Relaxed structures: amorphous SiO2/HfO2 with an oxide layer of 50% Ga and 50% Te

Each slab has the added oxide between SiO2 below and HfO2 above. Learned potentials melted, quenched and relaxed it. DFT then relaxed only its middle, for up to 12 steps.

A slab (Ga4Hf24O110Si24Te4), relaxed in r2SCAN:
166
Lattice="10.5 0 0 0 10.5 0 0 0 29" pbc="T T F"
O 3.533 9.895 5.034
O 1.272 0.677 5.123
O 3.287 2.171 5.09
O 3.229 7.18 5.383
O 9.991 2.781 5.477
Si 2.821 0.724 5.637
O 2.45 4.68 5.601
O 9.232 0.253 5.826
O 5.011 3.895 5.778
Si 0.002 1.269 5.884
O 7.404 2.807 5.933
Si 3.462 3.5 5.997
Si 3.416 8.642 6.065
Si 2.376 6.126 6.295
Si 8.826 3.444 6.405
O 8.62 5.064 6.504
O 0.836 6.633 6.457
Si 6.089 3.212 6.781
O 1.993 8.897 6.86
O 4.726 8.61 6.998
O 7.237 9.408 6.952
Si 8.752 9.887 7.126
O 3.221 0.674 7.243
O 6.768 6.92 7.197
O 9.786 8.64 7.298
O 0.48 1.343 7.444
Si 0.744 7.982 7.387
O 5.498 1.942 7.603
O 3.233 3.182 7.596
Si 7.53 5.58 7.619
Si 6.188 8.374 7.615
O 6.457 4.384 7.832
O 3.021 6.167 7.81
O 9.069 2.975 7.947
Si 3.953 1.817 8.145
O 8.807 0.345 8.445
Si 9.789 1.639 8.504
O 1.06 7.348 8.906
O 8.107 5.905 9.132
O 6.048 8.798 9.148
Si 2.12 6.112 9.198
O 1.446 4.604 9.441
O 3.822 1.707 9.709
O 0.045 2.083 9.836
Si 0.821 3.408 10.391
O 3.08 6.38 10.504
Si 7.798 6.322 10.68
Si 6.019 8.639 10.749
O 6.337 7.032 10.926
Si 3.574 2.542 11.071
O 4.038 4.068 11.152
O 8.902 7.418 11.183
O 1.97 2.645 11.282
O 10.24 4.144 11.276
O 4.636 9.229 11.356
O 7.264 9.454 11.401
O 7.881 5.053 11.678
Si 3.412 5.445 11.812
O 9.851 9.795 11.861
O 4.41 1.587 12.102
Si 8.588 8.76 12.05
Si 9.08 4.226 12.379
O 1.976 5.418 12.603
Te 3.655 10.406 12.646
O 8.631 2.79 12.924
O 4.533 5.766 12.941
Te 0.311 0.132 13.292
O 9.868 5.062 13.574
O 8.374 8.505 13.617
Si 0.998 5.199 13.889
O 4.871 9.948 13.932
O 2.694 1.302 14.045
O 6.384 3.988 14.027
Si 5.037 4.813 14.202
O 0.837 9.041 14.167
Ga 7.477 2.56 14.306
O 1.343 3.66 14.399
O 9.486 0.549 14.501
O 3.888 3.711 14.507
Si 2.639 2.727 14.81
O 6.975 0.851 14.874
Ga 8.164 9.745 14.939
O 1.017 6.346 15.024
O 5.147 5.903 15.425
O 6.46 9.058 15.612
Te 5.322 0.161 15.852
O 8.315 2.96 15.927
Hf 0.445 8.185 15.981
Te 9.657 4.198 16.205
O 2.555 2.394 16.381
Hf 5.408 7.52 16.43
O 9.067 8.942 16.427
O 4.088 9.081 16.403
O 8.648 5.726 16.548
O 1.321 9.739 16.819
O 1.696 7.309 17.523
O 6.247 0.014 17.707
O 6.787 7.436 17.924
Hf 2.703 9.139 18.047
O 9.492 3.765 18.108
O 4.186 7.266 18.087
O 4.106 4.131 18.227
O 3.594 0.535 18.28
O 8.913 0.67 18.314
Hf 2.824 2.482 18.313
O 1.569 4.169 18.26
O 7.041 3.931 18.37
Hf 8.071 9.229 18.376
Hf 2.674 5.801 18.567
Hf 8.022 5.769 18.564
Ga 8.033 2.338 18.728
O 9.291 7.497 18.654
O 1.205 2.029 19.495
O 1.129 9.274 19.536
Hf 5.206 0.384 19.583
Hf 10.413 0.484 19.745
O 6.458 1.986 19.708
Hf 5.46 3.913 19.696
Hf 0.174 4.026 19.767
Hf 5.375 7.517 19.767
O 6.514 9.216 19.822
O 6.442 5.8 19.907
O 1.138 6.021 19.879
Ga 0.169 7.652 19.894
O 4.004 2.305 20.126
O 3.935 9.129 20.052
O 9.252 2.347 20.223
O 9.137 5.387 20.176
O 3.889 5.83 20.205
O 9.12 9.415 20.199
O 5.104 0.5 21.811
O 10.356 0.491 21.825
O 5.105 3.998 21.811
O 10.358 3.992 21.828
O 5.106 7.499 21.808
O 10.357 7.494 21.828
O 2.577 0.494 22.006
O 7.83 0.504 22.018
O 2.58 3.998 22.009
O 7.831 4 22.016
O 2.577 7.497 22.005
O 7.833 7.502 22.017
Hf 3.697 2.247 22.292
Hf 8.948 2.25 22.312
Hf 3.696 5.749 22.292
Hf 8.948 5.75 22.312
Hf 3.696 9.247 22.29
Hf 8.947 9.253 22.311
Hf 1.115 0.493 23.405
Hf 6.356 0.502 23.4
Hf 1.117 3.994 23.407
Hf 6.358 4.001 23.399
Hf 1.116 7.495 23.407
Hf 6.358 7.502 23.396
O 2.267 2.244 23.824
O 10.325 2.244 23.781
O 5.066 2.254 23.768
O 7.508 2.254 23.834
O 2.263 5.748 23.824
O 10.32 5.743 23.785
O 5.065 5.754 23.766
O 7.505 5.752 23.829
O 2.264 9.242 23.824
O 5.065 9.252 23.764
O 7.505 9.253 23.83
O 10.32 9.251 23.784

A slab (Ga4Hf24O110Si24Te4), relaxed in r2SCAN:
166
Lattice="10.5 0 0 0 10.5 0 0 0 29" pbc="T T F"
O 6.418 1.572 5.16
O 6.151 4.342 5.186
O 4.098 6.416 5.161
O 1.29 6.825 5.205
O 8.534 3.008 5.333
O 9.166 7.465 5.306
O 7.341 9.453 5.467
O 0.769 2.7 5.732
Si 6.956 3.012 5.729
O 6.619 6.899 5.737
O 4.811 10.078 5.725
O 10.021 4.987 5.795
Si 5.498 5.743 5.793
Si 6.309 0.128 5.919
Si 10.364 6.546 5.936
Si 2.75 7.057 5.9
Si 7.791 7.989 6.02
Si 9.867 3.431 6.141
O 2.774 8.665 6.131
O 2.642 0.963 6.19
Si 3.431 10.082 6.554
Si 2.055 2.389 6.688
O 3.116 3.634 6.709
O 5.06 5.32 7.3
O 2.64 6.227 7.294
O 6.863 2.955 7.363
O 6.517 0.387 7.504
O 10.346 6.828 7.546
O 8.091 8.083 7.628
O 9.66 3.035 7.715
Si 3.524 4.917 7.653
O 1.585 2.335 8.246
O 3.594 10.123 8.16
Si 6.589 1.735 8.39
Si 9.029 7.041 8.467
O 8.13 5.674 8.641
O 5.09 1.611 9.027
Si 0.207 2.84 8.972
O 3.483 4.651 9.237
Si 4.151 0.353 9.489
O 7.532 1.707 9.688
O 0.238 4.299 9.731
O 9.701 7.686 9.796
Si 7.342 5.589 10.062
O 10.356 1.8 10.201
O 5.95 4.807 10.185
O 4.494 6.943 10.178
O 7.175 7.184 10.334
O 4.665 9.544 10.328
Si 4.392 5.332 10.411
O 3.306 1.177 10.635
O 7.538 9.861 10.861
Si 7.259 0.939 11.102
Si 10.036 4.735 11.13
O 8.418 4.891 11.061
Si 4.574 8.176 11.223
Si 10.152 7.706 11.353
Si 7.381 8.35 11.43
O 0.111 6.148 11.706
O 0.732 8.803 11.729
O 5.793 1.167 11.78
Si 10.028 1.925 11.809
O 3.777 5.002 11.828
Si 4.112 1.302 12.064
O 8.439 1.533 12.068
O 10.256 3.514 12.193
O 8.767 8.01 12.205
O 5.942 8.279 12.184
O 3.396 7.95 12.271
Ga 2.216 9.216 12.697
O 3.517 0.039 12.906
O 0.354 1.035 12.869
O 3.982 2.523 13.055
Ga 4.153 4.289 13.436
O 5.853 4.727 13.929
Te 5.526 10.128 14.442
O 8.12 6.449 14.455
O 1.657 9.224 14.49
Te 9.865 5.744 14.619
Hf 0.129 0.209 14.703
Te 7.581 2.465 14.85
O 3.092 4.559 14.936
O 6.629 8.739 14.967
O 9.383 9.303 15.056
O 9.261 4.113 15.224
Ga 6.69 5.412 15.296
O 9.084 1.518 15.387
O 6.378 1.022 15.56
Ga 2.823 8.678 15.845
O 4.263 9.88 15.803
O 3.613 7.031 15.869
Hf 8.185 8.155 16.077
O 6.841 3.597 16.248
Si 3.204 5.506 16.215
O 9.893 6.724 16.256
O 1.031 0.638 16.422
O 6.808 6.577 16.686
O 1.8 5.475 17.066
O 4.437 4.991 17.277
Te 0.47 3.207 17.441
O 1.844 8.599 17.446
O 7.37 9.219 17.617
O 4.36 1.466 17.84
O 9.783 8.536 17.945
Hf 5.482 3.239 18.013
O 9.918 1.704 18.142
Hf 0.574 6.774 18.131
O 4.758 8.543 18.112
Hf 0.521 10.203 18.079
O 10.061 4.763 18.234
O 6.883 1.793 18.342
Hf 5.54 6.591 18.339
Hf 5.765 10.385 18.298
O 1.748 2.839 18.756
O 6.613 4.675 18.843
O 7.188 7.008 19.416
O 1.984 10.396 19.367
Hf 3.202 1.612 19.508
Hf 3.179 8.52 19.485
Hf 8.338 8.651 19.47
Hf 8.424 1.469 19.56
Hf 8.421 5.16 19.566
O 1.76 7.186 19.578
O 4.551 3.112 19.848
O 7.11 10.267 19.844
O 9.649 6.805 19.857
O 9.702 10.321 19.867
O 4.452 10.394 19.938
O 4.431 6.911 19.975
O 9.071 3.312 20.056
O 3.215 1.588 21.619
O 8.464 1.588 21.621
O 3.215 5.091 21.619
O 8.464 5.089 21.621
O 3.215 8.588 21.618
O 8.465 8.587 21.62
O 0.492 1.586 21.821
O 5.743 1.588 21.817
O 0.492 5.085 21.819
O 5.743 5.087 21.816
O 0.493 8.586 21.818
O 5.743 8.588 21.815
Hf 4.631 3.338 22.102
Hf 9.88 3.335 22.107
Hf 4.63 6.838 22.101
Hf 9.88 6.835 22.106
Hf 4.632 10.339 22.103
Hf 9.882 10.334 22.106
Hf 1.968 1.585 23.206
Hf 7.217 1.586 23.206
Hf 1.968 5.085 23.206
Hf 7.217 5.087 23.206
Hf 1.969 8.584 23.205
Hf 7.216 8.587 23.205
O 0.822 3.335 23.634
O 3.263 3.337 23.574
O 6.072 3.338 23.629
O 8.513 3.338 23.58
O 0.824 6.835 23.631
O 3.264 6.838 23.577
O 6.072 6.838 23.628
O 8.513 6.838 23.58
O 0.823 10.334 23.631
O 3.265 10.337 23.575
O 6.072 10.338 23.628
O 8.514 10.336 23.578

A slab (Ga4Hf24O110Si24Te4), relaxed in r2SCAN:
166
Lattice="10.5 0 0 0 10.5 0 0 0 29" pbc="T T F"
O 2.559 4.74 5.016
O 4.433 6.752 5.029
O 5.259 4.156 5.085
O 10.474 4.151 5.353
Si 4.066 5.213 5.463
O 2.59 8.597 5.462
O 5.133 9.379 5.525
O 5.955 1.586 5.57
O 10.284 9.016 5.74
O 7.864 3.404 5.763
Si 6.244 3.152 5.95
Si 4.122 8.143 5.869
Si 1.242 4.993 5.967
O 0.971 6.608 5.999
O 7.634 10.082 6.027
Si 6.064 0.06 6.184
Si 1.165 8.214 6.17
Si 9.262 3.897 6.428
Si 8.955 9.348 6.666
O 3.843 5.244 7.062
O 9.126 5.378 7.069
O 8.441 7.936 7.24
O 5.896 3.523 7.496
O 1.379 4.453 7.519
O 4.256 7.725 7.467
O 9.848 2.943 7.642
O 5.434 0.229 7.684
O 1.408 8.662 7.703
O 6.817 6.023 7.843
Si 8.358 6.497 7.92
O 9.446 10.3 7.88
Si 3.867 6.323 8.256
Si 0.545 3.571 8.616
Si 6.134 4.733 8.557
O 3.236 1.062 8.652
Si 4.386 10.457 8.95
O 2.564 6.701 9.092
Si 2.054 8.257 9.126
O 4.869 5.478 9.267
Si 9.585 0.28 9.399
O 1.716 2.904 9.441
O 9.048 6.865 9.39
O 3.369 9.197 9.399
O 7.282 4.052 9.522
O 0.683 0.534 9.595
Si 2.053 1.368 9.714
O 8.726 1.627 9.702
O 9.967 4.018 9.807
Si 8.559 3.223 10.135
O 0.846 8.189 10.191
O 5.299 0.155 10.271
O 9.103 9.484 10.271
Si 9.739 7.978 10.399
O 2.67 1.219 11.162
O 8.236 3.116 11.719
Si 5.662 10.475 11.845
O 9.523 7.443 11.918
O 7.054 0.751 12.092
O 5.828 8.883 12.195
O 9.702 1.12 12.632
Si 8.191 1.768 12.626
Si 3.066 1.3 12.71
O 4.474 0.519 12.823
O 3.422 2.828 13.151
O 0.772 3.198 13.19
Te 2.339 4.402 13.405
O 1.75 0.787 13.514
Si 0.39 1.683 13.635
O 4.313 5.173 13.619
Te 9.723 7.728 13.825
O 1.024 8.144 13.868
Te 5.64 8.053 13.932
O 7.825 2.166 14.147
O 3.831 8.327 14.11
O 9.791 5.9 14.155
O 6.923 5.339 14.541
O 6.511 9.465 14.815
Te 5.392 4.383 14.969
O 10.234 1.647 15.112
Ga 2.31 8.449 15.198
O 2.245 4.303 15.268
Si 8.74 2.205 15.514
Ga 8.554 5.376 15.52
O 2.524 10.115 15.863
O 8.782 3.69 16.086
O 4.708 5.571 16.262
O 1.95 7.153 16.439
Ga 2.867 5.561 16.503
O 8.492 6.841 16.516
O 8.061 1.216 16.602
O 4.789 1.096 16.795
Hf 6.534 10.156 16.78
Si 3.691 10.355 16.932
O 4.779 9.146 16.987
O 7.303 8.857 18.023
O 2.599 5.342 18.274
O 2.94 0.159 18.37
O 6.631 3.181 18.412
O 10.258 8.34 18.387
O 10.164 0.593 18.549
O 3.123 2.779 18.544
O 10.197 3.046 18.484
O 10.185 5.817 18.482
Hf 8.533 7.146 18.512
O 6.631 0.665 18.627
O 6.536 6.24 18.648
Hf 8.457 1.937 18.776
Hf 1.368 7.093 18.75
O 3.307 7.838 18.811
Hf 1.321 1.853 18.937
Hf 4.984 1.981 18.864
Ga 4.979 7.128 19.109
Hf 3.081 4.386 20.017
Hf 10.123 4.505 19.993
Hf 6.655 4.599 19.955
Hf 6.88 9.705 20.038
Hf 10.204 9.672 19.972
Hf 3.243 9.533 20.082
O 8.367 3.367 20.207
O 8.475 8.533 20.237
O 1.428 8.576 20.235
O 5.182 8.645 20.167
O 1.362 3.299 20.348
O 4.919 3.416 20.266
O 4.759 0.658 20.416
O 8.426 0.656 20.441
O 4.733 5.846 20.438
O 8.418 5.856 20.372
O 1.455 0.585 20.476
O 1.418 5.868 20.455
O 3.147 4.728 22.12
O 6.648 4.729 22.12
O 10.149 4.728 22.119
O 3.148 9.977 22.121
O 6.647 9.978 22.121
O 10.15 9.977 22.122
O 3.148 2.003 22.313
O 6.648 2.003 22.316
O 10.146 2.003 22.313
O 3.147 7.255 22.311
O 6.648 7.255 22.315
O 10.147 7.254 22.313
Hf 1.396 0.888 22.603
Hf 4.897 0.888 22.604
Hf 8.397 0.889 22.604
Hf 1.397 6.138 22.602
Hf 4.897 6.139 22.602
Hf 8.397 6.139 22.602
Hf 3.148 3.474 23.703
Hf 6.648 3.475 23.703
Hf 10.148 3.475 23.703
Hf 3.148 8.724 23.704
Hf 6.649 8.725 23.705
Hf 10.149 8.724 23.705
O 1.397 2.327 24.126
O 4.898 2.327 24.129
O 8.397 2.326 24.131
O 1.397 4.769 24.076
O 4.897 4.769 24.076
O 8.399 4.768 24.076
O 1.398 7.576 24.128
O 4.897 7.577 24.128
O 8.398 7.576 24.13
O 1.399 10.019 24.078
O 4.898 10.018 24.079
O 8.398 10.017 24.078

A slab (Ga4Hf24O110Si24Te4), relaxed in r2SCAN:
166
Lattice="10.5 0 0 0 10.5 0 0 0 29" pbc="T T F"
O 8.712 0.802 5.122
O 0.924 1.578 5.237
O 3.571 0.845 5.289
O 3.072 6.178 5.278
O 9.361 3.34 5.364
O 2.744 3.464 5.378
O 6.132 10.405 5.521
O 8.337 8.736 5.564
Si 9.87 1.815 5.702
O 0.664 5.128 5.686
O 4.128 8.732 5.748
Si 2.43 1.911 5.806
O 8.807 6.131 5.774
Si 2.249 4.91 5.927
Si 7.721 10.218 5.866
Si 4.583 10.281 6.047
Si 9.651 4.77 6.108
Si 3.612 7.319 6.334
Si 8.448 7.494 6.604
O 4.711 6.505 7.213
O 9.931 1.533 7.306
O 7.008 7.413 7.298
O 2.352 7.602 7.344
O 2.51 1.845 7.433
O 7.852 10.403 7.478
O 2.392 4.998 7.551
O 4.439 0.126 7.65
O 9.295 4.494 7.681
O 9.434 7.773 7.882
O 7.606 2.42 7.974
O 6.715 4.896 8.062
Si 6.062 6.389 8.073
Si 8.604 1.15 8.159
Si 7.96 3.932 8.433
Si 2.115 6.365 8.383
Si 3.667 1.329 8.452
O 4.771 2.489 8.828
O 0.628 6.315 9.012
Si 10.122 7.535 9.315
O 2.749 0.825 9.647
O 5.766 6.653 9.627
O 8.927 0.914 9.732
O 3.044 6.385 9.699
O 8.247 4.09 10.005
O 0.554 8.72 9.992
Si 5.304 2.548 10.426
O 8.946 7.143 10.357
O 6.654 1.682 10.662
O 0.238 3.692 10.805
O 5.451 4.137 10.763
Si 5.598 5.756 10.968
Si 8.135 1.221 11.137
Si 2.848 0.986 11.24
Si 9.219 3.892 11.284
Si 2.845 6.197 11.297
O 4.299 1.71 11.423
Si 1.289 8.857 11.462
O 2.407 4.706 11.715
O 2.487 9.951 11.669
O 6.875 6.154 11.846
Si 8.408 6.638 11.802
O 1.833 2.009 11.941
O 4.362 6.32 11.855
O 1.882 7.381 11.863
O 8.741 2.489 11.965
Si 1.313 3.547 12.02
O 8.245 10.402 12.078
O 9.161 5.252 12.18
O 0.162 9.312 12.514
O 8.513 7.86 12.848
Si 9.121 9.373 13.031
O 0.595 3.799 13.413
O 5.148 3.453 14.045
O 9.172 9.824 14.548
O 3.405 0.109 14.552
Te 6.119 5.019 14.648
O 7.69 3.898 14.773
Te 5.34 0.302 14.879
Ga 0.768 3.372 15.153
O 2.369 2.58 15.331
O 9.982 7.301 15.329
Te 1.667 10.474 15.336
Ga 4.026 3.143 15.539
O 7.372 0.982 15.65
Te 1.25 6.706 15.58
O 1.901 8.627 15.666
O 10.129 2.124 15.915
O 5.37 9.267 15.882
O 4.726 4.832 16.047
O 0.329 4.916 16.078
O 4.938 1.622 16.202
Hf 8.207 2.697 16.208
Ga 8.378 10.001 16.186
Ga 8.482 6.886 16.329
O 6.979 5.779 16.397
O 7.635 8.439 16.739
O 1.66 0.371 17.182
O 1.669 6.555 17.453
O 9.293 0.206 17.682
O 6.795 3.177 17.689
O 9.346 3.361 17.946
O 9.356 6.478 17.891
Hf 5.58 8.792 17.938
O 1.411 3.345 18.024
O 4.221 3.33 18.006
O 4.61 6.914 17.963
O 6.735 0.001 18.061
Hf 0.28 1.648 18.138
Hf 5.466 5.046 18.065
O 4.245 10.352 18.089
Hf 0.345 5.064 18.253
Hf 5.475 1.577 18.369
O 7.072 5.251 19.311
Hf 3.027 6.96 19.407
O 6.99 8.384 19.365
O 1.861 8.554 19.379
Hf 2.859 3.347 19.502
Hf 8.079 3.427 19.524
Hf 2.86 10.221 19.521
Hf 8.226 10.355 19.468
O 1.747 1.445 19.575
O 1.839 5.24 19.638
Hf 8.366 6.984 19.562
O 7.005 1.713 19.791
O 9.569 1.565 19.882
O 4.356 5.067 19.864
O 4.352 8.604 19.942
O 4.263 1.668 19.984
O 9.592 5.051 19.977
O 9.447 8.686 19.972
O 3.159 3.355 21.594
O 8.413 3.373 21.593
O 3.164 6.844 21.6
O 8.416 6.873 21.592
O 3.158 10.368 21.603
O 8.411 10.362 21.601
O 0.436 3.366 21.795
O 5.688 3.364 21.781
O 0.443 6.867 21.792
O 5.689 6.861 21.783
O 0.437 10.364 21.808
O 5.683 10.365 21.797
Hf 4.567 1.616 22.083
Hf 9.824 1.616 22.086
Hf 4.568 5.111 22.078
Hf 9.823 5.119 22.079
Hf 4.575 8.61 22.081
Hf 9.823 8.614 22.09
Hf 1.907 3.362 23.182
Hf 7.152 3.369 23.174
Hf 1.907 6.858 23.184
Hf 7.157 6.864 23.174
Hf 1.908 10.362 23.191
Hf 7.155 10.366 23.182
O 8.444 1.623 23.548
O 8.444 5.123 23.544
O 3.199 8.606 23.548
O 0.757 1.617 23.616
O 3.198 1.615 23.56
O 6.005 1.621 23.607
O 0.754 5.117 23.612
O 3.197 5.102 23.554
O 6.002 5.115 23.603
O 0.759 8.609 23.621
O 6.008 8.612 23.605
O 8.447 8.615 23.557

A slab (Ga4Hf24O110Si24Te4), relaxed in r2SCAN:
166
Lattice="10.5 0 0 0 10.5 0 0 0 29" pbc="T T F"
O 4.519 5.859 5.132
O 4.384 8.617 5.233
O 6.736 7.377 5.271
O 4.951 3.143 5.466
O 8.844 5.83 5.609
O 5.227 0.574 5.668
Si 5.155 7.275 5.654
O 8.979 3.137 5.808
O 2.621 10.382 5.92
O 0.638 4.596 6.065
Si 4.517 4.554 6.123
Si 4.161 9.939 6.14
Si 8.043 7.101 6.205
O 8.569 0.456 6.314
Si 9.541 4.578 6.324
O 9.036 8.365 6.267
O 1.422 2.11 6.375
Si 5.426 1.963 6.483
Si 8.461 1.982 6.83
O 3.075 4.313 6.816
Si 1.624 3.633 6.93
Si 1.598 0.597 6.956
O 6.899 2.22 7.049
Si 9.264 9.726 7.104
O 0.322 10.137 7.149
O 5.689 4.797 7.229
O 5.017 7.252 7.281
O 7.51 6.721 7.703
O 4.508 1.939 7.837
O 4.37 9.854 7.779
O 9.303 4.631 7.958
Si 6.006 6.187 8.002
O 9.339 2.092 8.211
O 2.257 0.732 8.434
O 1.1 3.578 8.483
Si 3.866 0.668 8.621
O 8.564 9.489 8.571
Si 10.008 3.449 8.843
O 5.671 6.19 9.556
O 0.299 8.164 9.665
O 4.371 0.359 10.116
Si 8.378 9.701 10.123
O 7.041 0.082 10.345
O 3.519 3.026 10.316
O 9.789 3.469 10.461
Te 1.601 7.359 10.561
O 9.63 0.137 10.698
O 8.317 8.313 10.87
Si 5.645 0.295 11.104
Si 5.584 5.884 11.119
O 2.539 8.932 11.274
O 5.795 4.297 11.357
O 8.883 5.741 11.383
O 1.623 1.064 11.561
O 4.1 6.323 11.711
O 5.654 1.699 11.912
Te 4.351 3.122 11.886
Si 9.524 4.338 11.851
Si 8.181 7.116 11.934
O 6.603 6.771 11.963
Te 10.322 0.95 12.206
O 5.476 9.578 12.164
O 0.835 7.166 12.335
Si 2.119 10.11 12.278
O 0.488 4.631 12.524
O 8.657 3.434 12.878
O 0.625 9.909 13.02
Si 3.968 6.438 13.334
O 8.743 7.581 13.326
O 3.303 10.371 13.332
Si 0.929 5.923 13.431
Si 4.696 9.52 13.576
O 2.53 5.893 13.804
O 5.134 5.496 13.888
O 4.256 7.941 13.9
O 7.215 1.667 14.557
O 0.067 6.176 14.77
Te 8.47 2.971 14.917
O 5.554 9.904 14.852
O 7.321 4.524 15.142
O 0.814 3.685 15.241
Si 5.722 4.839 15.236
O 4.981 3.388 15.275
Hf 8.88 7.734 15.293
O 6.944 7.405 15.44
O 8.42 9.753 15.587
O 0.158 8.83 15.715
Ga 6.917 0.306 16.024
Hf 5.291 8.076 16.195
O 3.321 9.115 16.202
Ga 1.669 2.485 16.252
O 3.387 1.731 16.442
Ga 1.71 8.242 16.389
O 5.174 5.728 16.463
Si 4.772 2.552 16.625
Hf 0.323 5.13 16.742
O 1.116 0.82 16.773
O 8.582 1.451 16.886
O 9.284 6.562 16.999
Hf 9.843 10.27 17.042
O 5.911 1.531 17.111
O 1.801 6.61 17.147
O 6.119 9.439 17.32
O 9.316 3.92 17.382
Ga 2.749 10.485 17.447
O 1.705 3.715 17.627
O 4.853 3.521 17.952
O 4.919 7.44 18.107
O 8.817 8.844 18.14
O 1.502 9.119 18.104
Hf 5.146 5.518 18.564
Hf 8.873 2.587 18.735
O 4.058 0.215 18.765
O 7.089 5.692 18.904
O 9.644 0.668 18.962
O 0.34 5.637 19.005
Hf 8.797 6.802 18.96
Hf 1.74 7.314 19.228
O 3.148 5.59 19.326
Hf 5.249 9.063 19.261
Hf 5.242 1.831 19.375
Hf 1.798 4.059 19.536
O 6.587 0.179 19.631
O 7.047 2.755 19.741
Hf 8.396 9.906 19.811
O 3.444 2.789 19.944
O 10.482 3.042 19.883
O 10.347 7.975 19.941
O 7.131 8.174 19.906
O 3.442 8.251 19.939
O 1.709 1.347 21.549
O 1.706 6.603 21.524
O 5.199 6.598 21.528
O 8.698 6.6 21.525
O 5.202 1.345 21.55
O 8.696 1.345 21.551
O 1.706 3.873 21.734
O 5.201 3.871 21.744
O 8.702 3.87 21.74
O 1.708 9.13 21.722
O 5.211 9.128 21.725
O 8.706 9.128 21.723
Hf 3.453 2.755 22.036
Hf 6.951 2.757 22.038
Hf 10.454 2.759 22.032
Hf 3.458 8.011 22.004
Hf 6.956 8.01 22.007
Hf 10.457 8.013 22.003
Hf 1.709 0.089 23.127
Hf 5.209 0.089 23.129
Hf 8.706 0.089 23.128
Hf 1.705 5.351 23.113
Hf 5.202 5.351 23.12
Hf 8.703 5.351 23.115
O 3.455 1.383 23.511
O 6.951 1.385 23.512
O 10.455 1.384 23.502
O 10.456 4.204 23.549
O 3.451 6.643 23.482
O 6.951 6.643 23.483
O 10.453 6.643 23.474
O 3.459 9.439 23.541
O 6.96 9.44 23.546
O 10.458 9.441 23.541
O 3.45 4.201 23.557
O 6.954 4.204 23.555
